Relaxed structures: Pnma SrRuO3(010) on P4mm BaTiO3(100)

1 cell of SrRuO3(010) on 2 of BaTiO3(100), with [001] along [011]; the film is strained by +3.0% and +1.2% in the plane and −2.3% along its normal. The learned potential PET-MAD placed the film on the substrate, for up to three pairs of terminations. DFT then relaxed up to 6 Å on each side of the interface, with the rest of the substrate held and the rest of the film rigid, and the same atoms of each slab alone.

The strained slab of Pnma SrRuO3(010) alone (18 O, 6 Ru and 6 Sr atoms), relaxed in r2SCAN+rVV10:
30
Lattice="3.9762 4.0379 0 -3.9762 4.0379 0 0 0 23.04" pbc="T T F"
O 1.886 5.801 6.529
O -1.748 6.133 6.53
Sr 3.872 4.016 6.769
Sr 0.001 4.125 6.779
O 0.038 2.17 8.277
O -2.158 3.978 8.29
Ru -1.957 5.995 8.47
Ru 2.03 6.003 8.469
O 2.237 3.979 8.677
O 0.037 5.777 8.695
O -1.771 2.176 10.444
O -2.175 5.826 10.444
Sr 0.142 3.896 10.471
Sr 0.126 7.909 10.467
O 2.257 3.979 12.148
O 0.038 5.763 12.148
Ru -1.951 5.999 12.368
Ru 2.025 5.999 12.368
O 0.036 2.196 12.588
O -2.183 3.981 12.588
Sr -0.039 0.045 14.285
Sr -0.065 4.057 14.285
O 1.82 5.761 14.285
O -1.717 6.207 14.285
O 0.036 2.196 15.981
O -2.183 3.981 15.981
Ru -1.951 5.999 16.201
Ru 2.025 5.999 16.201
O 2.257 3.979 16.421
O 0.038 5.763 16.421

The interface (10 Ba, 48 O, 6 Ru, 6 Sr and 10 Ti atoms), relaxed in r2SCAN+rVV10:
80
Lattice="3.9762 4.0379 0 -3.9762 4.0379 0 0 0 43.2" pbc="T T F"
O 0.096 1.929 6.847
O 0.096 5.967 6.847
O -1.941 3.887 6.869
O 2.035 3.887 6.869
Ti -2.064 2.096 6.979
Ti 1.912 2.096 6.979
Ba -0.019 4.047 8.78
Ba 3.957 4.047 8.78
O -1.966 6.004 8.86
O 2.011 6.004 8.86
O 0.048 1.962 10.847
O -1.969 3.935 10.85
O 2.007 3.935 10.85
O 0.048 6 10.847
Ti -2.057 2.101 10.865
Ti 1.919 2.101 10.865
Ba 0 0.013 12.833
Ba 0 4.051 12.833
O -1.988 6.012 12.833
O 1.988 6.012 12.833
O 0 1.974 14.821
Ti -1.988 2.087 14.821
Ti 1.988 2.087 14.821
O -1.988 3.953 14.821
O 1.988 3.953 14.821
O 0 6.012 14.821
Ba 0 0.013 16.809
Ba 0 4.051 16.809
O -1.988 6.012 16.809
O 1.988 6.012 16.809
O 0 1.974 18.797
Ti -1.988 2.087 18.797
Ti 1.988 2.087 18.797
O -1.988 3.953 18.797
O 1.988 3.953 18.797
O 0 6.012 18.797
Ba 0.005 0.006 20.779
Ba 0.001 4.048 20.78
O -1.988 6.005 20.78
O 1.974 6.015 20.781
O -0.025 1.968 22.74
O 1.98 3.946 22.747
Ti -1.955 2.074 22.763
Ti 2.01 2.084 22.763
O -2.005 3.939 22.784
O -0.03 5.996 22.789
O 1.913 2.013 24.734
O 2.026 5.965 24.734
Ba 0.002 4.026 24.756
Ba -0.001 8.064 24.758
O -0.022 6.128 26.642
O -1.9 3.991 26.684
Ru -2.003 5.997 26.741
Ru 1.955 6.013 26.741
O -0.021 1.862 26.93
O 1.861 3.99 26.907
Sr -0.081 3.923 28.662
O -1.769 5.851 28.695
O 1.774 6.213 28.695
Sr -0.079 7.97 28.658
O -0.015 1.783 30.383
O 1.785 3.994 30.409
Ru -2.007 6.022 30.617
Ru 1.976 6.006 30.617
O -1.824 3.994 30.833
O -0.017 6.199 30.866
O 1.731 2.178 32.55
Sr -3.898 4.065 32.55
Sr 0.052 4.092 32.55
O 2.17 5.77 32.55
O -1.78 3.989 34.247
O -0.023 6.243 34.247
Ru -2.011 6.007 34.467
Ru 1.965 6.007 34.467
O -0.024 1.734 34.687
O 1.733 3.988 34.687
Sr -0.099 3.885 36.383
Sr 3.851 3.912 36.383
O -1.777 5.799 36.383
O 1.76 6.245 36.383

The strained slab of Pnma SrRuO3(010) alone (18 O, 6 Ru and 6 Sr atoms), relaxed in r2SCAN+rVV10:
30
Lattice="3.9762 4.0379 0 -3.9762 4.0379 0 0 0 23.04" pbc="T T F"
O -0.038 6.083 6.599
O -1.956 3.995 6.656
Ru -2.02 5.916 6.88
Ru 1.877 5.982 6.883
O 1.851 3.986 7.04
O -0.047 1.867 7.054
Sr -0.094 3.873 8.645
Sr 3.845 3.932 8.634
O -2.262 2.3 8.758
O -1.639 5.814 8.756
O -0.029 1.772 10.402
O 1.77 3.985 10.428
Ru -2.029 6.007 10.671
Ru 1.958 5.986 10.67
O -1.844 3.986 10.903
O -0.03 6.18 10.941
O 1.719 2.171 12.588
Sr -3.909 4.058 12.588
Sr 0.041 4.085 12.588
O 2.158 5.762 12.588
O -1.791 3.982 14.285
O -0.034 6.236 14.285
Ru -2.023 6 14.505
Ru 1.953 6 14.505
O -0.036 1.727 14.725
O 1.721 3.98 14.725
Sr -0.111 3.878 16.421
Sr 3.839 3.904 16.421
O -1.789 5.792 16.421
O 1.748 6.238 16.421

The interface (10 Ba, 48 O, 6 Ru, 6 Sr and 10 Ti atoms), relaxed in r2SCAN+rVV10:
80
Lattice="3.9762 4.0379 0 -3.9762 4.0379 0 0 0 43.2" pbc="T T F"
Ba 0.01 0.02 6.903
Ba 0.01 4.058 6.903
O -1.995 6.006 6.858
O 1.981 6.006 6.858
O -0.008 1.98 8.769
Ti -1.972 2.074 8.751
Ti 2.004 2.074 8.751
O -1.99 3.969 8.761
O 1.986 3.969 8.761
O -0.008 6.018 8.769
Ba 0.004 0.014 10.809
Ba 0.004 4.052 10.809
O -1.99 6.01 10.798
O 1.986 6.01 10.798
O 0 1.974 12.769
Ti -1.988 2.087 12.769
Ti 1.988 2.087 12.769
O -1.988 3.953 12.769
O 1.988 3.953 12.769
O 0 6.012 12.769
Ba 0 0.013 14.757
Ba 0 4.051 14.757
O -1.988 6.012 14.757
O 1.988 6.012 14.757
O 0 1.974 16.745
Ti -1.988 2.087 16.745
Ti 1.988 2.087 16.745
O -1.988 3.953 16.745
O 1.988 3.953 16.745
O 0 6.012 16.745
Ba 0 0.013 18.733
Ba 0 4.051 18.733
O -1.988 6.012 18.733
O 1.988 6.012 18.733
O 0.036 1.975 20.712
Ti -2.055 2.099 20.725
Ti 1.921 2.098 20.706
O -1.979 3.954 20.726
O 1.995 3.951 20.727
O 0.034 6.014 20.713
Ba -0.046 4.045 22.727
Ba 3.933 4.041 22.726
O -1.967 6.03 22.701
O 2.009 6.034 22.704
O 0.063 2.03 24.586
Ti 1.82 2.014 24.639
O 0.081 6.046 24.579
O -1.982 4.033 24.746
O 2.047 4.041 24.736
Ti 1.828 6.043 24.685
O -1.871 6.055 26.611
O -1.964 2.024 26.741
O 0.078 4.006 26.836
Ru 2.039 4.027 26.767
Ru -1.919 4.051 26.772
O -3.902 4.079 27.029
Sr 0.03 2.048 28.604
Sr 0.035 6.079 28.58
O 1.922 3.767 28.724
O -1.723 4.219 28.721
O 0.081 0.205 30.426
O 1.869 6.038 30.379
Ru -1.912 4.015 30.628
Ru 2.08 4.022 30.629
O 0.083 3.831 30.87
O -1.717 6.04 30.866
Sr 0.179 1.929 32.561
O -2.145 3.816 32.561
O 2.27 4.263 32.561
Sr 0.153 5.94 32.561
O 0.078 3.789 34.257
O -1.679 6.043 34.257
Ru -1.911 4.025 34.477
Ru 2.065 4.025 34.477
O 0.076 0.222 34.697
O 1.834 6.044 34.697
Sr -0.025 2.083 36.394
O 1.86 3.787 36.394
O -1.677 4.233 36.394
Sr 0.001 6.147 36.394
